Relaxed structures: P-4m2 InGaAs2(112) [zincblende (110)] on I4/mmm CaO2(001)

2 cells of InGaAs2(112) on 9 of CaO2(001), with [02-1] along [100]; the film is strained by +2.7% and −3.4% in the plane and +0.0% along its normal. The learned potential PET-MAD placed the film on the substrate, for up to three pairs of terminations. DFT then relaxed up to 6 Å on each side of the interface, with the rest of the substrate held and the rest of the film rigid, and the same atoms of each slab alone.

The interface (44 As, 54 Ca, 22 Ga, 22 In and 108 O atoms), relaxed in r2SCAN+rVV10:
250
Lattice="-9.8194 0 0 -3.2731 -9.8194 0 0 0 56" pbc="T T F"
O -9.822 -6.555 7.057
O -6.549 -6.555 7.057
O -3.276 -6.555 7.057
O -9.822 -3.282 7.057
O -6.549 -3.282 7.057
O -3.276 -3.282 7.057
O -6.549 -0.009 7.057
O -3.276 -0.009 7.057
O -0.003 -0.009 7.057
Ca -11.459 -8.19 7.879
Ca -8.185 -8.19 7.879
Ca -4.912 -8.19 7.879
Ca -8.185 -4.917 7.879
Ca -4.912 -4.917 7.879
Ca -1.639 -4.917 7.879
Ca -8.185 -1.644 7.879
Ca -4.912 -1.644 7.879
Ca -1.639 -1.644 7.879
O -9.82 -6.552 8.566
O -6.546 -6.552 8.566
O -3.273 -6.552 8.566
O -9.82 -3.279 8.566
O -6.546 -3.279 8.566
O -3.273 -3.279 8.566
O -9.82 -0.006 8.566
O -6.546 -0.006 8.566
O -3.273 -0.006 8.566
O -11.47 -8.178 10.419
O -8.197 -8.178 10.419
O -4.924 -8.178 10.419
O -8.197 -4.905 10.419
O -4.924 -4.905 10.419
O -1.651 -4.905 10.419
O -8.197 -1.632 10.419
O -4.924 -1.632 10.419
O -1.651 -1.632 10.419
Ca -9.829 -6.545 11.181
Ca -6.556 -6.545 11.181
Ca -3.283 -6.545 11.181
Ca -9.829 -3.272 11.181
Ca -6.556 -3.272 11.181
Ca -3.283 -3.272 11.181
Ca -6.556 0.001 11.181
Ca -3.283 0.001 11.181
Ca -0.01 0.001 11.181
O -11.456 -8.183 11.916
O -8.183 -8.183 11.916
O -4.91 -8.183 11.916
O -8.183 -4.91 11.916
O -4.91 -4.91 11.916
O -1.637 -4.91 11.916
O -8.183 -1.637 11.916
O -4.91 -1.637 11.916
O -1.637 -1.637 11.916
O -9.819 -6.546 13.73
O -6.546 -6.546 13.73
O -3.273 -6.546 13.73
O -9.819 -3.273 13.73
O -6.546 -3.273 13.73
O -3.273 -3.273 13.73
O -6.546 0 13.73
O -3.273 0 13.73
O 0 0 13.73
Ca -11.456 -8.183 14.481
Ca -8.183 -8.183 14.481
Ca -4.91 -8.183 14.481
Ca -8.183 -4.91 14.481
Ca -4.91 -4.91 14.481
Ca -1.637 -4.91 14.481
Ca -8.183 -1.637 14.481
Ca -4.91 -1.637 14.481
Ca -1.637 -1.637 14.481
O -9.819 -6.546 15.233
O -6.546 -6.546 15.233
O -3.273 -6.546 15.233
O -9.819 -3.273 15.233
O -6.546 -3.273 15.233
O -3.273 -3.273 15.233
O -6.546 0 15.233
O -3.273 0 15.233
O 0 0 15.233
O -11.456 -8.183 17.047
O -8.183 -8.183 17.047
O -4.91 -8.183 17.047
O -8.183 -4.91 17.047
O -4.91 -4.91 17.047
O -1.637 -4.91 17.047
O -8.183 -1.637 17.047
O -4.91 -1.637 17.047
O -1.637 -1.637 17.047
Ca -9.819 -6.546 17.798
Ca -6.546 -6.546 17.798
Ca -3.273 -6.546 17.798
Ca -9.819 -3.273 17.798
Ca -6.546 -3.273 17.798
Ca -3.273 -3.273 17.798
Ca -6.546 0 17.798
Ca -3.273 0 17.798
Ca 0 0 17.798
O -11.456 -8.183 18.55
O -8.183 -8.183 18.55
O -4.91 -8.183 18.55
O -8.183 -4.91 18.55
O -4.91 -4.91 18.55
O -1.637 -4.91 18.55
O -8.183 -1.637 18.55
O -4.91 -1.637 18.55
O -1.637 -1.637 18.55
O -9.819 -6.546 20.363
O -6.546 -6.546 20.363
O -3.273 -6.546 20.363
O -9.819 -3.273 20.363
O -6.546 -3.273 20.363
O -3.273 -3.273 20.363
O -6.546 0 20.363
O -3.273 0 20.363
O 0 0 20.363
Ca -1.643 -1.634 20.878
Ca -8.211 -8.173 21.017
Ca -8.213 -4.909 20.984
Ca -4.91 -4.89 21.036
Ca -4.899 -8.162 21.125
Ca -8.18 -1.594 21.129
Ca -4.926 -1.608 21.151
Ca -11.461 -8.174 21.434
Ca -1.663 -4.869 21.4
O -6.51 -9.78 21.846
O -6.63 -3.332 21.841
O -3.267 -3.152 21.849
O -9.77 -9.8 21.861
O -9.762 -6.496 21.852
O -6.62 -6.507 21.852
O -3.364 -6.484 21.852
O -9.831 -3.178 21.854
O -0.082 -0.057 21.859
O -4.664 -1.829 23.511
O -4.966 -8.26 23.579
O -8.098 -1.488 23.621
O -4.917 -4.959 23.733
O -1.654 -4.802 23.741
O -11.481 -8.121 23.781
O -8.278 -8.142 23.828
O -8.136 -4.934 23.855
Ca -6.675 -9.761 24.206
Ca -9.963 -6.492 24.238
Ca -6.473 -3.207 24.172
Ca -6.538 -6.564 24.338
Ca -3.24 -6.521 24.284
Ca -9.837 -3.299 24.272
Ca -12.988 -9.699 24.416
Ca -3.254 -3.362 24.457
O -1.66 -1.547 24.582
Ca -9.975 -9.681 24.785
O -8.182 -1.89 25.041
O -4.977 -1.524 24.953
O -4.895 -8.14 25.084
O -5.024 -4.816 25.231
O -8.186 -8.125 25.333
O -8.432 -4.957 25.333
O -1.597 -2.268 25.895
O -11.689 -6.042 26.133
O -11.617 -9.418 26.304
As -11.108 -6.567 27.639
As -4.766 -1.352 27.602
As -4.773 -8.38 27.728
As -7.968 -3.319 27.654
In -2.132 -1.136 27.724
In -8.521 -5.863 27.768
Ga -12.223 -8.97 27.89
Ga -5.648 -3.467 28.322
In -2.096 -4.985 29.704
As -4.698 -5.16 29.774
In -5.389 -0.082 29.77
Ga -5.466 -7.585 29.886
As -7.904 -7.369 29.896
Ga -8.679 -2.612 29.891
As -1.313 -2.473 29.865
As -7.996 -0.212 29.872
As -4.714 -8.779 31.896
In -11.951 -8.636 31.948
Ga -8.729 -6.221 31.935
As -7.96 -3.865 31.885
In -5.366 -3.757 31.917
Ga -2.175 -1.333 31.91
As -11.167 -6.133 31.975
As -4.611 -1.242 32.009
As -7.981 -7.499 33.923
As -1.434 -2.589 33.923
In -5.404 -7.443 34.01
Ga -2.156 -4.978 34.013
In -8.677 -2.534 34.01
Ga -5.429 -0.068 34.013
As -4.587 -4.953 34.103
As -7.86 -0.044 34.103
As -11.229 -6.253 36.003
As -4.682 -1.343 36.003
Ga -11.95 -8.641 36.093
In -8.652 -6.197 36.091
Ga -5.404 -3.731 36.093
In -2.106 -1.287 36.091
As -4.562 -8.617 36.184
As -7.835 -3.707 36.184
As -4.657 -5.006 38.084
As -7.93 -0.097 38.084
Ga -5.379 -7.395 38.173
In -2.08 -4.951 38.171
Ga -8.652 -2.485 38.173
In -5.354 -0.041 38.171
As -7.81 -7.37 38.264
As -1.264 -2.461 38.264
As -4.632 -8.67 40.164
As -7.905 -3.76 40.164
In -11.875 -8.614 40.252
As -11.058 -6.124 40.344
Ga -8.627 -6.149 40.254
In -5.329 -3.705 40.252
As -4.512 -1.214 40.344
Ga -2.081 -1.239 40.254
As -7.88 -7.424 42.244
As -1.334 -2.514 42.244
Ga -8.602 -9.812 42.334
In -5.303 -7.368 42.332
Ga -2.056 -4.902 42.334
In -8.577 -2.458 42.332
As -11.033 -9.788 42.425
As -4.487 -4.878 42.425
Ga -11.855 -8.553 44.395
As -11.161 -6.15 44.359
In -8.577 -6.114 44.382
Ga -5.309 -3.643 44.395
As -4.615 -1.24 44.359
In -2.03 -1.204 44.382
As -4.475 -8.531 44.514
As -7.748 -3.622 44.514
As -4.569 -4.965 46.378
As -7.843 -0.055 46.378
As -7.729 -7.31 46.557
Ga -5.299 -7.346 46.555
In -1.989 -4.91 46.624
Ga -8.572 -2.436 46.555
As -1.183 -2.401 46.557
In -5.262 -0.001 46.624
In -12.079 -8.25 48.142
Ga -8.773 -5.732 48.083
In -5.533 -3.341 48.142
Ga -2.227 -0.823 48.083
As -4.774 -8.417 48.729
As -8.047 -3.507 48.729
As -11.013 -6.005 48.912
As -4.467 -1.095 48.912

The strained slab of P-4m2 InGaAs2(112) [zincblende (110)] alone (44 As, 22 Ga and 22 In atoms), relaxed in r2SCAN+rVV10:
88
Lattice="-9.8194 0 0 -3.2731 -9.8194 0 0 0 34.56" pbc="T T F"
As -11.354 -6.251 6.546
As -4.808 -1.342 6.546
As -4.771 -8.346 6.721
As -8.045 -3.436 6.721
In -8.918 -5.818 7.292
In -2.372 -0.908 7.292
Ga -12.273 -8.331 7.389
Ga -5.727 -3.422 7.389
In -2.146 -4.978 8.799
In -5.419 -0.069 8.8
Ga -5.454 -7.441 8.917
As -4.735 -5.048 8.896
Ga -8.727 -2.532 8.917
As -8.008 -0.138 8.896
As -7.884 -7.387 9.07
As -1.337 -2.478 9.07
As -4.708 -8.692 10.942
As -7.981 -3.783 10.942
In -11.938 -8.598 11.053
Ga -8.725 -6.165 11.062
As -11.165 -6.088 11.075
In -5.392 -3.688 11.053
Ga -2.179 -1.256 11.062
As -4.618 -1.178 11.076
As -7.968 -7.447 13.023
As -1.421 -2.538 13.023
In -5.391 -7.392 13.111
Ga -2.143 -4.926 13.113
In -8.664 -2.482 13.111
Ga -5.417 -0.016 13.113
As -11.121 -9.811 13.204
As -4.574 -4.902 13.204
As -11.216 -6.201 15.104
As -4.67 -1.291 15.104
Ga -11.938 -8.589 15.194
In -8.639 -6.145 15.191
Ga -5.391 -3.68 15.194
In -2.093 -1.236 15.191
As -4.55 -8.565 15.284
As -7.823 -3.655 15.284
As -4.644 -4.955 17.184
As -7.918 -0.045 17.184
In -8.614 -9.809 17.272
Ga -5.366 -7.343 17.274
In -2.068 -4.899 17.272
Ga -8.639 -2.433 17.274
As -7.798 -7.319 17.365
As -1.251 -2.409 17.365
As -4.619 -8.618 19.265
As -7.892 -3.709 19.265
In -11.862 -8.563 19.352
As -11.046 -6.072 19.445
Ga -8.614 -6.097 19.355
In -5.316 -3.653 19.352
As -4.499 -1.163 19.445
Ga -2.068 -1.187 19.355
As -7.867 -7.372 21.345
As -1.321 -2.462 21.345
Ga -8.589 -9.76 21.435
In -5.291 -7.316 21.433
Ga -2.043 -4.851 21.435
In -8.564 -2.407 21.433
As -11.021 -9.736 21.526
As -4.474 -4.826 21.526
Ga -11.842 -8.501 23.496
As -11.148 -6.098 23.46
In -8.564 -6.062 23.482
Ga -5.296 -3.592 23.496
As -4.602 -1.188 23.46
In -2.018 -1.153 23.482
As -4.462 -8.48 23.614
As -7.735 -3.57 23.614
As -4.557 -4.913 25.479
As -7.83 -0.003 25.479
In -8.522 -9.768 25.725
As -7.716 -7.259 25.658
Ga -5.286 -7.294 25.655
In -1.976 -4.859 25.725
Ga -8.559 -2.384 25.655
As -1.17 -2.349 25.658
In -12.066 -8.198 27.243
Ga -8.76 -5.681 27.183
In -5.52 -3.289 27.243
Ga -2.214 -0.771 27.183
As -4.761 -8.366 27.83
As -8.034 -3.456 27.83
As -11 -5.953 28.012
As -4.454 -1.044 28.012
